Relaxed surfaces of Fe5B2 (C2/c)

Miller indices refer to the conventional cell with roughly a = 11.5 Å, b = 4.5 Å, c = 5.4 Å, beta = 97.5°. A slab's termination, or an adsorbate's site, needn't be the most stable one. Unless it was free, the lattice is the bulk crystal's, which may come from another functional.

A (20-1) slab (12 B and 30 Fe atoms, net moment 71.5 μB), relaxed in r2SCAN+rVV10:
42
Lattice="4.595 0 0 2.2975 7.2491 0 0 0 25.229" pbc="T T F"
B 6 6.143 7.145
Fe 0.525 0.411 7.169
Fe 4.031 2.804 7.606
Fe 1.812 4.184 7.561
Fe 4.103 5.508 7.575
B 1.509 2.196 7.801
Fe 2.804 0.535 8.027
B 3.163 4.417 9.087
Fe 6.407 6.045 9.186
Fe 0.513 1.211 9.518
Fe 2.67 2.476 9.554
Fe 5.076 3.805 9.57
Fe 4.106 6.185 9.992
B 3.201 0.574 10.059
B 1.404 2.761 11.126
Fe 2.81 4.379 11.16
Fe 1.9 0.832 11.603
Fe 4.102 2.124 11.607
Fe 6.41 6.774 11.592
Fe 5.109 4.521 12.032
B 3.723 6.14 12.052
B 3.17 1.109 13.177
Fe 1.783 2.728 13.197
Fe 0.483 0.475 13.637
Fe 2.791 5.125 13.622
Fe 4.992 6.417 13.626
Fe 4.083 2.87 14.069
B 5.488 4.488 14.103
Fe 2.787 1.064 15.237
B 3.692 6.675 15.17
Fe 1.817 3.444 15.659
Fe 4.222 4.773 15.675
Fe 6.38 6.038 15.711
Fe 0.485 1.204 16.043
B 3.73 2.832 16.142
Fe 4.089 6.715 17.202
B 5.384 5.053 17.428
Fe 2.861 4.445 17.623
Fe 2.789 1.741 17.654
Fe 5.081 3.065 17.668
B 0.893 1.106 18.084
Fe 6.368 6.838 18.06

A (111) slab (16 B and 40 Fe atoms, net moment 96.5 μB), relaxed in r2SCAN+rVV10:
56
Lattice="6.1018 0 0 -1.154 6.8855 0 0 0 26.4726" pbc="T T F"
Fe 1.065 1.001 7.341
Fe 3.145 2.757 7.3
Fe 3.807 5.078 7.346
B 4.401 6.88 8.043
B 1.988 4.703 8.083
Fe 2.162 6.829 8.134
B 4.961 3.635 8.185
Fe -0.003 5.405 8.17
Fe 0.858 3.081 8.592
B 2.421 1.678 8.901
Fe 4.828 1.695 8.999
Fe 3.191 3.531 9.484
Fe 0.962 0.411 9.637
Fe 3.856 5.882 9.788
Fe 1.48 5.255 10.196
Fe -0.617 3.905 10.372
Fe 3.193 0.794 10.597
Fe 1.534 2.621 11.129
B 4.042 2.604 11.144
Fe 5.543 1.167 11.44
B 1.502 0.612 11.705
B 3.204 6.384 11.682
B 0.808 4.375 11.949
Fe 3.163 4.317 11.968
Fe -0.834 5.777 11.976
Fe 1.478 6.132 12.732
Fe 5.385 3.198 12.751
Fe 3.234 1.697 12.895
Fe 0.896 1.191 13.578
Fe 1.498 3.642 13.74
Fe 3.694 6.576 13.722
Fe 3.811 3.997 14.497
B 2.168 5.398 14.523
Fe -0.186 5.457 14.505
B 2.629 2.276 14.768
B -0.227 3.39 14.791
Fe 4.689 1.721 15.033
B 0.088 0.284 15.328
Fe 2.597 0.267 15.344
Fe 0.938 2.094 15.875
Fe 3.593 5.868 16.101
Fe 1.496 4.518 16.277
Fe 5.222 3.891 16.685
Fe 3.169 2.477 16.835
Fe -0.214 6.243 16.988
Fe 5.405 1.193 17.473
B 1.71 1.21 17.571
Fe 2.119 6.693 17.881
Fe 0.815 2.944 18.339
Fe 2.979 4.369 18.303
B 4.117 6.138 18.288
B 4.677 2.893 18.429
B 0.989 5.07 18.389
Fe 3.065 1.887 19.132
Fe 5.272 4.695 19.127
Fe 0.986 0.131 19.172

A (110) slab (12 B and 30 Fe atoms, net moment 70.4 μB), relaxed in r2SCAN+rVV10:
42
Lattice="5.2562 0 0 -0.6689 6.065 0 0 0 26.7591" pbc="T T F"
Fe -0.164 3.086 7.373
B 1.814 2.789 7.772
Fe 3.145 1.249 7.87
Fe 1.544 4.956 8.099
Fe 0.765 0.989 8.537
B -0.48 4.966 8.515
Fe 3.322 3.558 8.805
B 4.362 1.943 9.434
Fe 0.655 3.283 9.553
Fe 3.346 5.923 9.595
B 2.25 4.296 10.367
Fe 2.507 1.815 10.455
Fe 0.587 5.583 10.502
Fe 4.073 3.716 11.223
Fe -0.155 1.473 11.303
Fe 2.622 5.684 11.974
B 1.684 0.931 12.112
Fe 1.465 3.352 12.072
Fe 0.014 5.289 12.902
Fe 3.276 1.861 13.023
B 4.862 3.167 13.03
B 4.313 0.259 13.729
Fe 0.642 1.566 13.736
Fe 3.236 4.203 13.857
B 2.234 2.496 14.648
Fe 2.454 0.075 14.687
Fe 0.628 3.807 14.786
Fe 4.073 1.953 15.456
Fe 4.433 5.776 15.536
Fe 1.411 1.612 16.304
Fe 2.663 3.909 16.258
B 0.999 5.195 16.392
Fe 3.264 0.144 17.206
Fe -0.097 3.568 17.165
B 4.812 1.484 17.325
Fe -0.073 5.934 17.954
Fe 3.154 2.438 18.222
B 3.729 4.526 18.244
Fe 1.705 4.535 18.66
Fe 0.773 2.178 18.889
B 2.105 0.637 18.988
Fe 4.082 0.34 19.386

A (11-1) slab (16 B and 40 Fe atoms, net moment 95.6 μB), relaxed in r2SCAN+rVV10:
56
Lattice="6.1018 0 0 2.3064 6.5896 0 0 0 27.2462" pbc="T T F"
Fe 7.027 4.39 7.242
Fe 5.526 6.518 7.549
B 6.344 2.509 7.685
Fe 2.458 2.443 7.772
Fe 0.888 0.604 8.01
B 7.535 6.219 7.995
Fe 4.903 3.925 8.445
Fe 4.769 1.52 8.617
Fe 2.613 4.793 8.968
B 4.319 5.893 9.105
B 3.44 2.964 9.568
Fe 7.061 2.998 9.591
Fe 6.389 5.537 9.613
Fe 2.637 1.037 10.097
Fe 0.286 0.296 10.422
Fe 4.947 2.392 10.916
B 1.825 4.973 10.938
Fe 4.257 4.939 10.956
B 0.907 1.998 11.432
Fe 2.612 3.131 11.441
Fe 6.558 6.413 11.857
Fe 6.454 3.97 12.049
Fe 2.018 0.678 12.511
B 3.739 1.772 12.483
Fe 2.661 5.399 12.807
B 5.032 5.386 12.843
Fe 5.796 1.359 13.007
Fe 4.36 3.51 13.422
Fe 1.984 2.893 13.824
Fe 6.651 5.044 14.239
B 1.313 1.017 14.403
Fe 3.683 1.004 14.439
Fe 4.326 5.726 14.735
B 2.606 4.631 14.763
Fe 5.992 2.434 15.197
Fe 8.194 6.58 15.39
Fe 3.732 3.272 15.806
B 5.437 4.405 15.814
B 4.519 1.43 16.308
Fe 2.088 1.465 16.29
Fe 7.499 4.011 16.331
Fe 6.058 6.108 16.824
Fe 3.707 5.367 17.149
Fe 6.057 0.866 17.633
B 2.905 3.44 17.678
Fe 5.385 3.405 17.655
B 2.026 0.51 18.141
Fe 3.731 1.611 18.278
Fe 7.678 4.884 18.629
Fe 1.442 2.479 18.801
Fe 5.457 5.8 19.236
B 4.911 0.184 19.251
Fe 3.886 3.96 19.474
B 6.102 3.894 19.562
Fe 3.125 6.475 19.697
Fe 5.419 2.014 20.005

A (42-1) slab (28 B and 70 Fe atoms, net moment 164.3 μB), relaxed in r2SCAN+rVV10:
98
Lattice="7.6044 0 0 2.6512 10.3485 0 0 0 25.2878" pbc="T T F"
B 2.622 8.616 7.072
Fe 7.389 4.697 7.215
Fe 4.596 4.395 7.3
Fe 3.564 6.85 7.325
Fe 4.734 1.799 7.361
Fe 0.993 2.425 7.362
B 6.759 10.246 7.549
B 6.689 1.429 7.583
Fe 4.685 9.241 7.64
Fe 8.783 9.878 7.569
B 3.019 2.889 7.789
Fe 6.089 6.691 7.906
Fe 8.608 7.372 7.853
Fe 2.217 4.794 7.983
Fe 2.837 0.994 8.742
B 5.911 4.888 8.835
Fe 6.663 2.984 8.864
Fe 6.786 8.808 8.889
Fe 0.323 0.528 8.955
Fe 2.922 8.357 9.079
B 2.248 6.407 9.244
B 4.908 7.836 9.2
Fe 7.88 5.513 9.425
Fe 4.228 5.906 9.394
Fe 5.382 0.911 9.54
Fe 4.141 3.423 9.459
B 8.756 9.285 9.545
Fe 1.623 2.958 9.557
B 1.52 1.118 10.522
Fe 4.864 9.472 10.516
Fe 8.7 7.491 10.619
Fe 6.121 6.972 10.685
Fe 6.04 4.476 10.817
Fe 2.352 5.004 10.753
B 5.41 2.524 10.863
B 8.028 4.037 10.938
Fe 3.47 1.584 11.131
Fe 7.39 2.089 11.05
Fe 7.385 9.423 11.242
Fe 9.964 9.923 11.154
Fe 3.637 7.446 11.297
B 4.347 5.481 11.371
Fe 1.692 3.108 12.344
Fe 4.253 3.614 12.279
Fe 7.997 5.637 12.272
B 7.302 7.613 12.265
Fe 5.54 1.095 12.387
Fe 1.615 0.613 12.498
B 3.6 9.047 12.608
B 3.61 0.184 12.679
Fe 5.595 8.618 12.789
Fe 5.518 6.123 12.944
Fe 9.274 8.137 12.901
B 7.513 1.618 13.022
Fe 6.818 3.595 13.016
Fe 2.958 5.617 13.009
B 2.863 3.75 13.917
Fe 3.573 1.785 13.991
Fe 10.081 10.157 14.046
Fe 7.502 9.657 14.134
Fe 7.425 7.143 14.238
Fe 3.74 7.647 14.157
B 6.787 5.195 14.35
B 1.8 6.707 14.425
Fe 4.858 4.227 14.534
Fe 8.775 4.755 14.471
Fe 1.089 2.26 14.603
Fe 6.114 1.741 14.668
B 5.69 8.113 14.766
Fe 4.998 10.108 14.772
Fe 5.587 6.273 15.731
Fe 9.433 8.32 15.748
B 8.71 10.295 15.742
Fe 3.069 5.809 15.829
Fe 2.982 3.326 15.894
Fe 6.935 3.719 15.863
B 4.963 2.825 16.044
B 2.302 1.395 16.088
Fe 4.288 0.875 16.209
Fe 6.887 8.704 16.333
Fe 0.425 0.424 16.399
Fe 8.152 6.248 16.424
B 1.299 4.343 16.453
Fe 4.374 8.237 16.546
Fe 4.993 4.437 17.305
Fe 6.206 1.859 17.435
Fe 1.121 2.54 17.382
B 4.191 6.343 17.498
Fe 5.177 10.338 17.647
B 8.126 7.802 17.704
B 3.102 9.334 17.738
Fe 8.683 9.702 17.718
Fe 6.217 6.807 17.926
Fe 2.476 7.432 17.927
Fe 3.647 2.381 17.963
Fe 2.614 4.837 17.988
Fe 7.426 4.535 18.073
B 4.588 0.615 18.216

A (310) slab (16 B and 40 Fe atoms, net moment 95.8 μB), relaxed in r2SCAN+rVV10:
56
Lattice="5.2562 0 0 -0.6689 8.8889 0 0 0 25.6634" pbc="T T F"
B 2.227 7.134 7.263
Fe 3.363 8.884 7.359
Fe 4.052 6.364 7.666
Fe 0.66 8.267 7.847
B 4.279 2.05 8.096
Fe 3.33 3.828 8.081
Fe 1.559 5.559 8.406
Fe 0.667 3.15 8.532
Fe 2.501 1.499 8.866
B 4.861 4.899 8.924
Fe 2.603 7.697 9.255
Fe 5.125 0.787 9.42
B 2.191 3.681 9.838
Fe -0.005 6.94 9.797
B 1.013 8.828 9.923
Fe 3.304 5.458 10.163
Fe 4.117 2.889 10.331
Fe 0.633 4.704 10.728
Fe 1.475 2.07 10.993
Fe 3.29 0.318 11.145
B 3.655 7.429 11.052
B 4.871 1.484 11.709
Fe 1.788 6.808 11.744
Fe -0.031 8.593 11.651
Fe 2.622 4.103 12.046
Fe 4.437 6.071 12.367
Fe -0.005 3.353 12.692
B 1.023 5.21 12.791
B 2.227 0.078 12.873
Fe 3.254 1.935 12.971
Fe 3.4 8.107 13.296
Fe 0.627 1.186 13.617
Fe 0.793 7.369 13.919
B 3.634 3.804 13.954
Fe 2.611 5.584 14.013
Fe -0.041 4.971 14.518
B 4.182 6.748 14.611
Fe 1.775 3.219 14.67
Fe 2.617 0.585 14.936
Fe 4.389 2.4 15.333
Fe 4.533 8.72 15.5
B 1.568 5.349 15.741
B 1.059 1.608 15.825
Fe 2.586 7.238 15.866
Fe 3.38 4.502 16.243
Fe -0.022 6.48 16.408
B 3.645 0.389 16.74
Fe 0.748 3.79 16.797
Fe 2.582 2.139 17.131
Fe 1.021 8.618 17.258
Fe -0.08 1.46 17.582
B 4.227 3.238 17.567
Fe 1.921 5.91 17.816
Fe 3.785 7.813 17.997
Fe 4.474 5.293 18.304
B 0.354 7.043 18.401

A (31-1) slab (16 B and 40 Fe atoms, net moment 96.7 μB), relaxed in r2SCAN+rVV10 with the first 22 atoms held:
56
Lattice="6.9815 0 0 1.9415 7.3524 0 0 0 24.7701" pbc="T T F"
Fe 5.854 1.317 10.511
Fe 3.688 3.202 10.468
Fe 7.21 4.749 10.727
B 5.701 3.393 10.996
B 8.077 6.58 11.02
B 1.855 3.656 11.306
B 4.231 6.843 11.33
Fe 2.722 5.486 11.599
Fe 2.136 1.567 11.815
Fe 6.243 7.034 11.857
Fe 7.161 2.93 12.418
Fe 5.022 4.796 12.352
Fe 4.786 2.188 12.549
Fe 6.925 0.322 12.615
Fe 7.645 5.437 13.109
Fe 2.829 3.551 13.152
Fe 4.186 6.984 13.368
B 2.676 5.628 13.637
B 3.111 1.462 13.661
B 5.812 5.89 13.947
B 6.247 1.725 13.971
Fe 4.737 0.369 14.24
Fe 3.675 0.367 7.342
Fe 0.94 3.096 7.467
Fe 5.732 5.338 7.579
Fe 3.541 6.459 7.827
Fe 6.69 1.012 7.941
B 1.792 1.181 8.137
Fe 3.27 2.643 8.17
B 4.049 4.443 8.304
B 4.835 1.417 8.697
B 7.281 4.595 8.697
Fe 5.717 3.25 8.869
Fe 7.23 6.672 9.102
Fe 2.254 4.828 9.276
Fe 3.176 0.671 9.745
Fe 1.076 2.507 9.727
Fe 4.962 5.45 9.932
Fe 2.799 7.337 9.909
Fe 6.16 3.786 14.444
Fe 1.282 1.979 14.501
Fe 4.117 5.074 14.956
Fe 2.02 7.056 14.976
Fe 1.738 4.585 15.329
Fe 3.901 2.51 15.351
Fe 2.707 0.299 15.641
Fe 6.475 5.85 15.907
Fe 6.248 1.855 16.085
B 4.632 0.621 16.318
B 7.12 3.781 16.292
B 0.94 0.707 16.63
B 3.22 4.017 16.588
Fe 1.719 2.579 16.78
Fe 5.214 3.929 16.969
Fe 3.594 6.009 17.015
Fe 8.182 6.932 17.178

A (11-3) slab (28 B and 70 Fe atoms, net moment 166.7 μB), relaxed in r2SCAN+rVV10:
98
Lattice="6.1018 0 0 -0.335 13.5794 0 0 0 24.6556" pbc="T T F"
Fe 3.237 0.742 7.118
B -0.032 11.143 7.114
Fe 0.913 2.041 7.195
Fe 4.67 2.908 7.321
Fe 0.65 13.13 7.279
Fe 1.116 4.578 7.363
B 3.413 4.67 7.397
B 5.348 0.853 7.479
Fe 4.399 10.002 7.501
Fe 4.158 7.147 7.602
Fe 2.072 11.101 7.609
B 1.917 7.414 7.68
Fe 0.63 9.118 7.67
Fe 4.459 12.459 7.851
B 2 1.208 8.73
Fe 2.693 3.195 8.697
Fe 4.97 4.879 8.688
Fe 2.609 5.862 8.751
Fe 0.324 6.91 8.8
Fe 2.724 8.861 8.846
B 5.078 8.586 8.868
B 3.554 11.068 9.117
Fe -0.048 11.062 9.227
Fe 4.147 1.183 9.302
Fe 2.248 12.814 9.257
Fe 0.27 0.296 9.377
Fe 0.326 2.938 9.433
B 0.884 4.993 9.426
B 3.732 5.174 10.337
Fe 4.305 7.187 10.31
Fe 0.535 8.824 10.344
Fe 4.35 9.715 10.464
Fe 4.392 12.368 10.549
Fe 2.088 10.762 10.595
B 0.704 12.442 10.615
Fe 1.982 1.502 10.815
B 5.684 1.555 10.799
Fe 4.284 3.172 10.791
Fe 2.025 4.216 10.936
B 2.619 8.703 10.949
Fe 5.765 5.148 11.039
Fe 1.908 6.748 10.965
Fe -0.017 11.085 12.011
Fe 2.279 12.777 12.004
Fe 0.308 0.094 12.076
B 5.453 9.11 12.059
Fe 4.176 1.118 12.165
Fe 0.39 2.834 12.218
B 2.8 2.819 12.212
B 1.238 5.391 12.443
Fe 3.649 5.375 12.437
Fe -0.138 7.091 12.49
Fe 3.73 8.116 12.58
Fe 3.72 10.704 12.644
B 4.352 12.679 12.597
Fe 1.424 9.013 12.651
Fe 4.375 3.062 13.617
Fe 2.13 1.462 13.69
Fe 2.013 3.993 13.719
B 1.084 13.086 13.706
Fe 2.056 6.708 13.84
Fe 5.856 5.038 13.864
B 4.456 6.654 13.857
B 2.999 9.347 14.04
Fe 5.412 9.422 14.106
Fe 1.615 11.027 14.06
Fe 5.455 12.075 14.191
Fe 5.835 1.023 14.346
B 0.306 3.036 14.318
Fe 3.168 12.965 14.312
B 3.154 3.217 15.229
Fe 3.712 5.272 15.223
Fe 3.768 7.913 15.278
Fe -0.108 7.027 15.353
Fe 1.455 8.975 15.399
Fe 3.751 10.728 15.428
B 0.149 10.721 15.539
Fe 0.979 12.928 15.809
B 4.726 13.204 15.788
Fe 3.714 1.3 15.855
Fe 1.429 2.348 15.904
B 2.038 7.002 15.925
Fe 5.17 3.331 15.968
Fe 1.345 5.015 15.958
Fe 5.346 9.33 16.805
B 2.121 0.796 16.976
Fe 1.631 10.688 17.047
Fe 3.073 12.671 16.986
Fe 5.981 1.063 17.053
B 4.792 7.357 17.177
Fe 5.406 11.788 17.154
B 0.625 3.539 17.258
Fe 2.922 3.632 17.293
Fe 5.47 5.302 17.335
Fe 3.053 8.66 17.377
Fe 3.125 6.169 17.461
Fe 0.801 7.468 17.538
B 3.735 10.646 17.541

A (10-1) slab (20 B and 50 Fe atoms, net moment 119.7 μB), relaxed in r2SCAN+rVV10:
70
Lattice="4.595 0 0 0 11.8902 0 0 0 26.5465" pbc="T T F"
Fe 1.792 10.666 7.174
Fe 3.996 9.358 7.628
Fe 2.913 3.419 7.688
Fe 0.461 6.99 8.012
B 1.515 8.879 7.991
Fe 1.837 1.139 8.057
B 0.845 3.048 8.153
B 3.252 11.441 8.3
B 3.6 5.429 8.482
Fe 2.76 7.342 8.746
Fe 4.147 1.458 8.755
Fe 1.619 5.007 9.006
Fe 0.498 10.995 9.097
Fe 2.696 9.721 9.536
Fe 4.168 3.785 9.597
Fe 0.506 8.517 9.938
Fe 1.789 2.579 10.021
Fe 2.824 0.138 10.388
Fe 4.069 6.105 10.416
B 3.711 2.117 10.677
B 3.193 8.083 10.653
B 0.878 4.587 10.95
B 1.408 10.509 10.916
Fe 0.526 0.593 11.15
Fe 1.789 6.535 11.152
Fe 2.778 4.155 11.627
Fe 4.109 10.082 11.599
Fe 1.9 8.857 12.033
Fe 0.388 2.924 12.051
Fe 2.782 1.687 12.469
Fe 4.116 7.639 12.458
Fe 0.508 5.258 12.892
Fe 1.79 11.183 12.87
B 0.868 1.243 13.107
B 1.427 7.196 13.121
B 3.727 3.718 13.44
B 3.168 9.656 13.426
Fe 2.805 5.669 13.676
Fe 4.088 11.593 13.654
Fe 1.813 3.274 14.077
Fe 0.479 9.213 14.089
Fe 4.207 2.038 14.495
Fe 2.695 7.995 14.514
Fe 1.817 0.806 14.92
Fe 0.486 6.769 14.947
Fe 4.069 4.369 15.397
Fe 2.806 10.316 15.395
B 3.717 0.374 15.597
B 3.187 6.342 15.63
B 0.884 2.844 15.87
B 1.402 8.769 15.894
Fe 0.526 10.747 16.13
Fe 1.771 4.824 16.159
Fe 2.806 2.382 16.526
Fe 4.089 8.334 16.608
Fe 0.427 1.176 16.95
Fe 1.899 7.13 17.01
Fe 4.097 5.856 17.45
Fe 2.976 11.845 17.54
Fe 0.448 3.504 17.791
Fe 1.835 9.51 17.8
B 0.995 11.422 18.064
B 1.343 5.41 18.246
B 3.75 1.913 18.393
Fe 2.758 3.822 18.489
Fe 4.134 9.862 18.535
B 3.08 7.973 18.555
Fe 1.682 1.542 18.859
Fe 0.599 7.493 18.918
Fe 2.803 6.186 19.373
